Relaxed structures from a DFT study of N on Si's site at the intrinsic stacking fault on (111) in Si (Fd-3m)

They can include metastable forms, forms that only their symmetry keeps from distorting, and reference structures, such as a clean host or a free molecule. Many lattices were held, and may come from another functional. Learned potentials proposed many of the starting structures, and made any amorphous part.

A periodic cell with the fault and a point defect at one site (1 N and 191 Si atoms, charge +1), relaxed in r2SCAN:
192
Lattice="11.54 -6.6626 0 0 13.3252 0 0 0 25.1684" pbc="T T T"
Si 5.784 -3.338 2.35
Si 9.619 -3.331 2.343
Si 0.001 0 2.337
Si 3.846 -0.001 2.343
Si 7.694 0 2.329
Si 1.922 3.331 2.343
Si 9.617 3.334 2.343
Si 0.001 6.678 2.35
Si 3.847 6.663 2.329
Si 7.696 6.662 2.343
Si 1.925 9.996 2.343
Si 5.758 3.324 2.35
Si 1.921 -1.108 3.129
Si 5.774 -1.112 3.119
Si 9.618 -1.106 3.119
Si 0.001 2.217 3.13
Si 7.691 2.22 3.119
Si 1.924 5.557 3.119
Si 5.768 5.551 3.119
Si 9.621 5.555 3.13
Si 3.851 8.882 3.119
Si 7.71 -4.45 3.15
Si 3.831 2.212 3.151
Si 0.001 8.903 3.15
Si 7.719 -4.456 5.521
Si 1.921 -1.109 5.493
Si 5.776 -1.114 5.474
Si 9.618 -1.105 5.474
Si 0.001 2.217 5.493
Si 3.823 2.207 5.521
Si 7.689 2.218 5.474
Si 5.766 5.549 5.474
Si 1.924 5.558 5.474
Si 9.62 5.554 5.493
Si 0.001 8.912 5.521
Si 3.853 8.881 5.474
Si 9.655 -5.574 6.327
Si 3.852 -2.223 6.252
Si 7.701 -2.221 6.264
Si 1.887 1.089 6.327
Si 5.768 1.105 6.264
Si 9.615 1.116 6.264
Si 0.001 4.446 6.252
Si 3.841 4.442 6.264
Si 7.69 4.439 6.252
Si 1.928 7.778 6.264
Si 5.774 7.768 6.264
Si 0.001 11.147 6.327
Si 3.851 -2.225 8.6
Si 7.694 -2.218 8.616
Si 5.773 1.107 8.615
Si 9.614 1.108 8.616
Si 0 4.445 8.6
Si 3.847 4.444 8.616
Si 7.689 4.438 8.6
Si 1.927 7.771 8.615
Si 5.768 7.77 8.616
Si 9.647 -5.571 8.721
Si 1.894 1.092 8.721
Si 0 11.138 8.721
Si 5.774 -3.334 9.394
Si 9.624 -3.322 9.4
Si 3.853 -0.013 9.4
Si 7.694 -0.001 9.409
Si 1.917 3.341 9.401
Si 5.767 3.328 9.394
Si 9.605 3.331 9.4
Si 0.001 6.665 9.394
Si 3.847 6.662 9.409
Si 7.688 6.65 9.401
Si 1.937 9.993 9.4
Si 0.001 -0.001 9.738
Si 9.698 -3.406 11.758
Si 5.792 -3.345 11.76
Si 3.743 -0.035 11.758
Si 7.694 -0.001 11.776
Si 1.842 3.257 11.758
Si 5.749 3.317 11.76
Si 9.64 3.436 11.758
Si 7.797 6.628 11.758
Si 0 6.686 11.76
Si 3.847 6.661 11.776
Si 1.901 10.099 11.758
N 0.001 13.323 11.795
Si 1.65 0.95 12.461
Si 9.89 7.614 12.462
Si 0 11.418 12.462
Si 7.739 -2.274 12.564
Si 5.702 1.095 12.564
Si 9.638 1.174 12.564
Si 3.801 4.388 12.564
Si 7.67 4.427 12.566
Si 0 4.467 12.566
Si 1.901 7.836 12.564
Si 5.837 7.757 12.564
Si 3.87 11.089 12.566
Si 3.858 -2.228 14.93
Si 7.704 -2.233 14.93
Si 1.861 1.073 14.868
Si 5.755 1.106 14.93
Si 9.62 1.124 14.93
Si 3.836 4.43 14.93
Si 7.682 4.434 14.93
Si 0 4.453 14.93
Si 9.679 7.736 14.868
Si 1.919 7.786 14.929
Si 5.784 7.768 14.93
Si 0 11.175 14.868
Si 9.63 -3.355 15.687
Si 5.779 -3.337 15.722
Si 3.82 -0.001 15.687
Si 7.693 -0.001 15.708
Si 1.91 3.307 15.687
Si 5.761 3.325 15.722
Si 9.63 3.354 15.687
Si 0 6.672 15.722
Si 3.847 6.662 15.708
Si 7.72 6.661 15.687
Si 1.91 10.016 15.687
Si 0 -0.001 15.79
Si 5.771 -3.332 18.074
Si 9.619 -3.348 18.055
Si 0 0 18.131
Si 3.831 0.005 18.054
Si 7.693 0 18.065
Si 1.92 3.314 18.055
Si 5.769 3.33 18.074
Si 9.629 3.342 18.054
Si 0 6.663 18.074
Si 3.847 6.662 18.065
Si 7.709 6.668 18.054
Si 1.911 10.004 18.054
Si 5.762 -1.105 18.844
Si 9.616 -1.12 18.844
Si 7.702 2.225 18.844
Si 1.924 5.542 18.844
Si 5.778 5.557 18.844
Si 3.838 8.888 18.844
Si 7.695 -4.443 18.855
Si 1.929 -1.114 18.874
Si 0 2.227 18.875
Si 3.844 2.219 18.855
Si 9.611 5.549 18.875
Si 0 8.886 18.855
Si 7.695 -4.442 21.214
Si 1.928 -1.113 21.23
Si 5.766 -1.108 21.208
Si 9.617 -1.115 21.208
Si 0 2.226 21.23
Si 3.846 2.22 21.214
Si 7.698 2.223 21.208
Si 1.924 5.548 21.208
Si 9.612 5.55 21.231
Si 5.774 5.555 21.208
Si 0 8.885 21.213
Si 3.843 8.886 21.208
Si 9.616 -5.551 22.007
Si 3.852 -2.223 22.011
Si 7.692 -2.22 21.996
Si 1.925 1.111 22.007
Si 5.772 1.112 21.996
Si 9.618 1.109 21.996
Si 0 4.447 22.011
Si 3.849 4.443 21.996
Si 7.689 4.439 22.011
Si 1.923 7.771 21.996
Si 5.769 7.775 21.996
Si 0 11.103 22.007
Si 9.616 -5.551 24.365
Si 3.853 -2.224 24.372
Si 7.695 -2.221 24.357
Si 1.925 1.112 24.365
Si 5.77 1.111 24.357
Si 9.617 1.112 24.357
Si 0.001 4.449 24.372
Si 3.847 4.442 24.357
Si 7.688 4.439 24.372
Si 1.924 7.775 24.357
Si 5.771 7.773 24.357
Si 0.001 11.104 24.364
Si 0.001 0.001 25.147
Si 7.694 0.001 25.141
Si 3.847 6.663 25.141
Si 5.779 -3.335 25.156
Si 9.617 -3.33 25.151
Si 3.848 0.001 25.151
Si 1.924 3.332 25.151
Si 5.762 3.327 25.156
Si 9.617 3.332 25.151
Si 0.001 6.673 25.156
Si 7.694 6.663 25.151
Si 1.924 9.994 25.151

A periodic cell with the fault and a point defect at one site (1 N and 191 Si atoms, charge +1), relaxed in r2SCAN:
192
Lattice="11.54 -6.6626 0 0 13.3252 0 0 0 25.1684" pbc="T T T"
Si 9.618 -3.329 2.342
Si 0.002 -0.001 2.329
Si 3.85 -0.003 2.342
Si 7.695 -0.001 2.336
Si 1.924 3.333 2.342
Si 9.615 3.329 2.342
Si 3.848 6.662 2.336
Si 7.692 6.66 2.341
Si 1.927 9.992 2.342
Si 5.79 -3.343 2.361
Si 5.752 3.319 2.362
Si 0.001 6.684 2.361
Si 1.925 -1.111 3.113
Si 5.776 -1.115 3.126
Si 9.619 -1.105 3.126
Si 0.001 2.22 3.113
Si 7.689 2.218 3.126
Si 5.766 5.547 3.126
Si 1.924 5.558 3.126
Si 9.618 5.552 3.112
Si 3.854 8.881 3.126
Si 7.72 -4.458 3.164
Si 3.821 2.205 3.165
Si 0.001 8.913 3.164
Si 7.733 -4.464 5.543
Si 1.926 -1.111 5.467
Si 5.777 -1.117 5.481
Si 9.622 -1.103 5.481
Si 0.002 2.222 5.467
Si 3.811 2.199 5.544
Si 7.687 2.219 5.481
Si 5.767 5.545 5.481
Si 1.923 5.56 5.481
Si 9.618 5.551 5.466
Si 0.002 8.927 5.543
Si 3.857 8.882 5.481
Si 9.69 -5.593 6.329
Si 3.85 -2.222 6.257
Si 7.707 -2.226 6.271
Si 1.854 1.069 6.33
Si 5.762 1.102 6.272
Si 9.617 1.123 6.271
Si 0.002 4.443 6.257
Si 3.837 4.437 6.272
Si 7.694 4.441 6.257
Si 1.927 7.785 6.271
Si 5.782 7.765 6.271
Si 0.002 11.186 6.329
Si 7.739 -2.264 8.617
Si 3.867 -2.231 8.606
Si 5.711 1.094 8.618
Si 9.634 1.171 8.617
Si 3.804 4.398 8.618
Si 7.677 4.432 8.606
Si 0.002 4.463 8.606
Si 1.909 7.833 8.618
Si 5.831 7.756 8.618
Si 9.887 -5.706 8.719
Si 1.655 0.955 8.72
Si 0.002 11.415 8.719
Si 9.696 -3.401 9.415
Si 5.791 -3.342 9.407
N 0.001 0.001 9.39
Si 3.748 -0.031 9.415
Si 7.695 0.001 9.411
Si 1.848 3.26 9.415
Si 5.753 3.321 9.407
Si 9.641 3.434 9.415
Si 7.795 6.632 9.415
Si 0.001 6.685 9.407
Si 3.848 6.663 9.411
Si 1.902 10.097 9.415
Si 0.001 0.001 11.442
Si 5.772 -3.331 11.774
Si 9.623 -3.319 11.772
Si 3.855 -0.01 11.772
Si 7.694 0.001 11.777
Si 1.919 3.343 11.772
Si 5.77 3.332 11.774
Si 9.605 3.331 11.772
Si 0.001 6.665 11.774
Si 3.848 6.663 11.777
Si 7.687 6.653 11.772
Si 1.937 9.994 11.772
Si 9.646 -5.568 12.456
Si 1.895 1.094 12.457
Si 0.001 11.138 12.457
Si 3.852 -2.223 12.574
Si 7.691 -2.22 12.565
Si 5.772 1.113 12.565
Si 9.619 1.11 12.564
Si 0.001 4.447 12.573
Si 3.849 4.442 12.565
Si 7.69 4.44 12.573
Si 1.923 7.772 12.565
Si 5.77 7.776 12.564
Si 9.648 -5.57 14.869
Si 3.852 -2.223 14.939
Si 7.697 -2.223 14.935
Si 1.891 1.093 14.869
Si 5.766 1.109 14.935
Si 9.616 1.115 14.935
Si -0.001 4.449 14.939
Si 3.843 4.44 14.935
Si 7.687 4.439 14.939
Si 1.923 7.778 14.935
Si 5.773 7.772 14.934
Si 0 11.142 14.869
Si 5.774 -3.333 15.726
Si 9.621 -3.348 15.697
Si 0 0.001 15.721
Si 3.829 0.005 15.697
Si 7.693 0 15.724
Si 1.918 3.315 15.697
Si 5.765 3.329 15.726
Si 9.629 3.345 15.696
Si 0 6.669 15.726
Si 3.846 6.664 15.724
Si 7.711 6.668 15.696
Si 1.91 10.008 15.697
Si 11.539 -6.663 18.082
Si 5.768 -3.331 18.078
Si 9.615 -3.343 18.061
Si 3.835 0.006 18.061
Si 7.692 0 18.078
Si 11.539 0 18.078
Si 1.922 3.32 18.061
Si 5.769 3.331 18.078
Si 9.625 3.337 18.061
Si 3.845 6.663 18.078
Si 7.702 6.668 18.061
Si 1.912 10 18.061
Si 7.693 -4.442 18.86
Si 1.923 -1.111 18.862
Si 5.762 -1.107 18.853
Si 9.616 -1.119 18.853
Si -0.001 2.221 18.862
Si 3.845 2.22 18.86
Si 7.699 2.225 18.853
Si 11.539 2.222 18.86
Si 1.922 5.544 18.853
Si 5.776 5.556 18.853
Si 9.615 5.552 18.862
Si 3.838 8.888 18.853
Si 1.924 -1.112 21.223
Si 5.765 -1.109 21.215
Si 9.616 -1.116 21.215
Si -0.001 2.222 21.223
Si 3.846 2.22 21.218
Si 7.696 2.223 21.214
Si 1.922 5.547 21.215
Si 5.773 5.554 21.214
Si 9.614 5.55 21.223
Si -0.001 8.883 21.217
Si 3.842 8.885 21.215
Si 7.692 8.883 21.218
Si 9.615 -5.552 22.005
Si 7.69 -2.221 22.001
Si 1.924 1.11 22.005
Si 5.771 1.112 22.001
Si 9.617 1.107 22.001
Si -0.001 4.443 22.013
Si 3.849 4.442 22.001
Si 7.69 4.44 22.013
Si 1.921 7.77 22.001
Si 5.767 7.775 22.001
Si -0.001 11.103 22.005
Si 3.848 11.102 22.013
Si 9.615 -5.552 24.363
Si 7.693 -2.222 24.361
Si 1.925 1.11 24.363
Si 5.77 1.11 24.361
Si 9.617 1.109 24.361
Si 0 4.447 24.376
Si 3.847 4.441 24.361
Si 7.687 4.437 24.376
Si 1.923 7.771 24.361
Si 5.769 7.772 24.361
Si 0 11.102 24.363
Si 3.852 11.1 24.376
Si 0 -0.001 25.143
Si 7.694 -0.001 25.147
Si 3.847 6.662 25.147
Si 5.78 -3.338 25.164
Si 9.615 -3.331 25.151
Si 3.849 0 25.151
Si 1.926 3.331 25.151
Si 5.76 3.324 25.164
Si 9.617 3.328 25.151
Si 0 6.673 25.163
Si 7.692 6.663 25.151
Si 1.923 9.99 25.151

A periodic cell with the fault and a point defect at one site (1 N and 191 Si atoms, charge +1), relaxed in r2SCAN:
192
Lattice="11.54 -6.6626 0 0 13.3252 0 0 0 25.1684" pbc="T T T"
Si 9.643 -3.346 0.025
Si 5.743 3.316 0.025
Si 1.923 10.025 0.025
Si 5.779 -3.331 2.341
Si 3.849 0 2.328
Si 7.698 -0.006 2.341
Si 1.924 3.334 2.328
Si 9.609 3.331 2.341
Si 0.004 6.671 2.341
Si 3.843 6.671 2.341
Si 7.689 6.656 2.341
Si 11.538 6.662 2.328
Si 9.654 -3.352 2.404
Si 5.733 3.31 2.404
Si 1.924 10.038 2.404
Si 5.771 -1.11 3.122
Si 9.629 -1.114 3.13
Si 7.684 2.213 3.13
Si 11.538 2.234 3.13
Si 5.759 5.549 3.13
Si 1.924 5.554 3.122
Si 9.616 5.552 3.122
Si 3.849 8.896 3.13
Si 7.703 8.876 3.13
Si 1.924 -1.027 3.19
Si 0.072 2.18 3.19
Si 3.775 2.18 3.191
Si 7.749 -4.456 5.477
Si 9.657 -1.152 5.477
Si 5.783 -1.118 5.474
Si 7.636 2.207 5.477
Si 5.729 5.51 5.477
Si 9.603 5.545 5.474
Si 1.923 5.567 5.474
Si 0.015 8.94 5.477
Si 3.83 8.94 5.477
Si 1.923 -0.804 5.583
Si 0.264 2.068 5.583
Si 3.581 2.068 5.583
Si 9.712 -5.577 6.273
Si 7.71 -2.23 6.263
Si 3.82 -2.125 6.274
N 1.924 1.111 6.264
Si 5.673 1.086 6.274
Si 9.616 1.111 6.266
Si 0.069 4.371 6.274
Si 3.777 4.371 6.273
Si 7.676 4.432 6.263
Si 1.923 7.793 6.263
Si 5.77 7.773 6.266
Si 0.026 11.2 6.274
Si 1.923 1.111 8.289
Si 3.854 -2.224 8.613
Si 7.699 -2.224 8.611
Si 5.776 1.106 8.613
Si 9.616 1.111 8.614
Si 0.001 4.449 8.613
Si 3.846 4.449 8.612
Si 7.687 4.438 8.611
Si 11.533 4.439 8.612
Si 1.923 7.78 8.611
Si 5.769 7.773 8.614
Si 9.61 7.769 8.612
Si 0.032 0.019 9.301
Si 3.814 0.02 9.302
Si 1.923 3.293 9.301
Si 5.778 -3.332 9.401
Si 9.622 -3.334 9.397
Si 7.698 -0.006 9.401
Si 5.765 3.329 9.397
Si 9.609 3.331 9.401
Si 0.003 6.67 9.401
Si 3.843 6.67 9.401
Si 7.689 6.657 9.401
Si 1.924 10 9.397
Si 0.033 0.019 11.71
Si 3.814 0.019 11.711
Si 1.923 3.294 11.71
Si 5.768 -3.329 11.77
Si 9.614 -3.33 11.766
Si 7.691 0.001 11.77
Si 5.772 3.333 11.766
Si 9.619 3.333 11.77
Si 0.001 6.661 11.771
Si 3.846 6.661 11.77
Si 7.696 6.664 11.77
Si 1.923 9.991 11.766
Si 9.633 -5.557 12.534
Si 3.842 -2.204 12.534
Si 5.753 1.106 12.534
Si 0.012 4.43 12.534
Si 3.834 4.43 12.534
Si 0.004 11.121 12.534
Si 7.692 -2.22 12.562
Si 1.923 1.11 12.565
Si 9.616 1.111 12.564
Si 7.694 4.443 12.562
Si 1.923 7.772 12.562
Si 5.77 7.773 12.564
Si 9.625 -5.557 14.917
Si 3.847 -2.211 14.916
Si 7.695 -2.221 14.934
Si 1.924 1.111 14.94
Si 5.762 1.106 14.916
Si 9.617 1.111 14.937
Si 0.008 4.437 14.916
Si 3.839 4.438 14.916
Si 7.692 4.441 14.933
Si 1.924 7.775 14.934
Si 5.77 7.774 14.937
Si 0 11.114 14.917
Si 5.767 -3.327 15.718
Si 9.622 -3.334 15.709
Si 0 0 15.726
Si 3.848 0 15.725
Si 7.689 0.001 15.718
Si 1.924 3.333 15.725
Si 5.765 3.329 15.709
Si 9.62 3.335 15.718
Si 0.002 6.658 15.718
Si 3.846 6.659 15.718
Si 7.698 6.664 15.718
Si 1.924 10.001 15.709
Si 5.768 -3.329 18.076
Si 9.619 -3.332 18.07
Si 3.849 -0.001 18.083
Si 7.69 0.001 18.077
Si 1.924 3.334 18.083
Si 5.768 3.33 18.069
Si 9.619 3.334 18.077
Si 0.001 6.66 18.076
Si 3.846 6.66 18.077
Si 7.697 6.664 18.077
Si 11.538 6.662 18.084
Si 1.924 9.997 18.07
Si 7.694 -4.439 18.859
Si 1.924 -1.111 18.864
Si 5.773 -1.112 18.873
Si 9.616 -1.111 18.859
Si 0 2.222 18.864
Si 3.848 2.222 18.864
Si 7.693 2.223 18.859
Si 1.923 5.555 18.873
Si 5.772 5.551 18.859
Si 9.615 5.551 18.874
Si 0.002 8.883 18.859
Si 3.845 8.883 18.859
Si 7.695 -4.441 21.22
Si 1.924 -1.112 21.222
Si 5.776 -1.113 21.236
Si 9.617 -1.111 21.22
Si -0.001 2.222 21.222
Si 3.849 2.222 21.222
Si 7.693 2.222 21.22
Si 9.611 5.549 21.236
Si 1.924 5.56 21.236
Si 5.771 5.551 21.22
Si 0.001 8.884 21.219
Si 3.846 8.885 21.22
Si 9.616 -5.55 22.011
Si 3.847 -2.222 22.011
Si 7.705 -2.226 22.023
Si 11.539 -2.22 22.011
Si 1.924 1.111 22.002
Si 5.772 1.112 22.011
Si 9.617 1.111 22.004
Si 3.849 4.443 22.011
Si 7.684 4.436 22.024
Si 1.924 7.786 22.023
Si 5.771 7.773 22.004
Si 0.001 11.103 22.011
Si 3.849 -2.221 24.371
Si 7.713 -2.231 24.39
Si 1.924 1.111 24.358
Si 5.773 1.109 24.37
Si 9.617 1.111 24.363
Si 0 4.445 24.371
Si 3.846 4.445 24.37
Si 7.674 4.431 24.391
Si 11.538 4.441 24.37
Si 1.924 7.796 24.39
Si 5.77 7.774 24.363
Si 9.615 7.772 24.37
Si 0.001 0.001 25.141
Si 3.847 0.001 25.141
Si 1.924 3.332 25.141
Si 5.776 -3.333 25.153
Si 7.699 -0.004 25.154
Si 9.611 3.33 25.154
Si 0.002 6.67 25.153
Si 3.846 6.67 25.154
Si 7.689 6.659 25.154

A periodic cell with the fault and a point defect at one site (1 N and 191 Si atoms, charge +1), relaxed in r2SCAN:
192
Lattice="11.54 -6.6626 0 0 13.3252 0 0 0 25.1684" pbc="T T T"
Si 0.001 0.002 0.309
Si 9.644 -3.425 2.317
Si 5.753 -3.32 2.327
N 0 0.002 2.334
Si 3.751 0.026 2.317
Si 7.693 0.001 2.33
Si 1.897 3.237 2.317
Si 5.788 3.342 2.327
Si 9.686 3.403 2.317
Si 0 6.644 2.327
Si 3.847 6.664 2.33
Si 7.79 6.688 2.317
Si 1.854 10.066 2.317
Si 1.659 -0.957 3.011
Si 0 1.917 3.011
Si 9.881 5.706 3.011
Si 7.68 -4.433 3.116
Si 9.634 -1.166 3.117
Si 5.713 -1.095 3.117
Si 3.86 2.23 3.116
Si 7.734 2.265 3.117
Si 1.907 5.497 3.117
Si 5.828 5.567 3.117
Si 0 8.869 3.116
Si 3.806 8.928 3.117
Si 1.852 -1.069 5.403
Si 0 2.14 5.403
Si 9.687 5.593 5.402
Si 7.693 -4.441 5.469
Si 5.76 -1.103 5.464
Si 9.615 -1.122 5.464
Si 3.847 2.222 5.469
Si 7.705 2.226 5.464
Si 1.925 5.54 5.464
Si 5.78 5.56 5.464
Si 0 8.883 5.469
Si 3.835 8.888 5.464
Si 3.809 -2.199 6.192
Si 0 4.399 6.192
Si 7.73 4.463 6.192
Si 9.615 -5.551 6.264
Si 7.685 -2.221 6.251
Si 1.925 1.112 6.264
Si 5.774 1.118 6.251
Si 9.621 1.104 6.251
Si 3.855 4.442 6.251
Si 1.919 7.766 6.251
Si 5.766 7.781 6.251
Si 0 11.103 6.264
Si 9.617 -5.553 8.617
Si 3.82 -2.205 8.569
Si 7.687 -2.22 8.605
Si 1.922 1.11 8.617
Si 5.773 1.115 8.605
Si 9.618 1.105 8.605
Si -0.001 4.411 8.569
Si 3.852 4.443 8.605
Si 7.719 4.457 8.569
Si 1.921 7.768 8.605
Si 5.766 7.777 8.605
Si -0.001 11.105 8.617
Si 5.751 -3.321 9.374
Si 9.614 -3.332 9.394
Si 0 0 9.405
Si 3.847 0.002 9.394
Si 7.693 0 9.396
Si 1.925 3.331 9.394
Si 5.788 3.342 9.374
Si 9.618 3.329 9.394
Si 0 6.641 9.374
Si 3.846 6.663 9.396
Si 7.692 6.665 9.394
Si 1.922 9.992 9.394
Si 5.762 -3.327 11.757
Si 9.617 -3.33 11.77
Si 0 0 11.777
Si 3.847 -0.001 11.77
Si 7.693 0 11.77
Si 1.922 3.333 11.77
Si 5.777 3.336 11.756
Si 9.615 3.332 11.77
Si 0 6.654 11.757
Si 3.846 6.663 11.77
Si 7.692 6.661 11.77
Si 1.925 9.994 11.77
Si 9.615 -5.551 12.563
Si 3.846 -2.221 12.569
Si 7.689 -2.223 12.558
Si 1.924 1.111 12.563
Si 5.77 1.115 12.558
Si 9.62 1.108 12.557
Si -0.001 4.442 12.569
Si 3.85 4.44 12.558
Si 7.693 4.442 12.569
Si 1.919 7.771 12.557
Si 5.769 7.777 12.558
Si -0.001 11.103 12.563
Si 9.616 -5.551 14.939
Si 3.85 -2.222 14.947
Si 7.693 -2.222 14.935
Si 1.924 1.112 14.939
Si 5.769 1.113 14.935
Si 9.618 1.112 14.935
Si 0 4.446 14.947
Si 3.847 4.441 14.935
Si 7.69 4.441 14.947
Si 1.921 7.774 14.935
Si 5.771 7.775 14.935
Si 0 11.105 14.938
Si 5.776 -3.334 15.737
Si 9.616 -3.331 15.731
Si 0 0.001 15.727
Si 3.847 0.002 15.731
Si 7.693 0.001 15.722
Si 1.924 3.332 15.731
Si 5.764 3.329 15.737
Si 9.618 3.332 15.731
Si 0 6.67 15.737
Si 3.847 6.664 15.722
Si 7.694 6.665 15.731
Si 1.922 9.995 15.731
Si 5.781 -3.336 18.098
Si 9.618 -3.331 18.09
Si 0 0.001 18.084
Si 3.845 0.001 18.09
Si 7.693 0.001 18.08
Si 1.922 3.332 18.09
Si 5.759 3.327 18.098
Si 9.617 3.335 18.089
Si 0 6.677 18.098
Si 3.847 6.664 18.08
Si 7.695 6.663 18.089
Si 1.923 9.997 18.09
Si 7.708 -4.449 18.897
Si 1.92 -1.107 18.875
Si 5.772 -1.11 18.868
Si 9.617 -1.107 18.868
Si 0 2.219 18.875
Si 3.832 2.214 18.897
Si 7.691 2.222 18.868
Si 1.923 5.556 18.868
Si 5.769 5.553 18.868
Si 9.62 5.556 18.875
Si 0 8.902 18.897
Si 3.849 8.885 18.868
Si 1.92 -1.107 21.237
Si 5.772 -1.111 21.224
Si 9.618 -1.106 21.224
Si 0 2.219 21.237
Si 7.691 2.223 21.224
Si 1.922 5.557 21.224
Si 5.769 5.552 21.224
Si 9.62 5.556 21.237
Si 3.85 8.886 21.224
Si 7.717 -4.453 21.268
Si 3.823 2.209 21.268
Si 0 8.913 21.267
Si 3.847 -2.219 22.008
Si 7.697 -2.218 22.012
Si 5.769 1.11 22.012
Si 9.615 1.115 22.012
Si 0 4.444 22.008
Si 3.844 4.444 22.012
Si 7.694 4.444 22.008
Si 1.926 7.778 22.012
Si 5.772 7.773 22.012
Si 9.655 -5.572 22.07
Si 1.885 1.09 22.071
Si 0 11.151 22.07
Si 3.842 -2.216 24.362
Si 7.688 -2.216 24.364
Si 5.776 1.116 24.364
Si 9.617 1.106 24.364
Si 0 4.438 24.362
Si 3.853 4.447 24.364
Si 7.698 4.447 24.362
Si 1.924 7.768 24.364
Si 5.765 7.779 24.364
Si 9.652 -5.57 24.463
Si 1.889 1.093 24.464
Si 0 11.147 24.463
Si 5.765 -3.326 25.145
Si 9.611 -3.327 25.145
Si 3.853 0.005 25.145
Si 1.929 3.337 25.145
Si 5.776 3.337 25.145
Si 9.618 3.327 25.145
Si 0.001 6.658 25.145
Si 7.689 6.668 25.145
Si 1.923 9.99 25.145
Si 7.694 0.002 25.15
Si 3.848 6.665 25.15
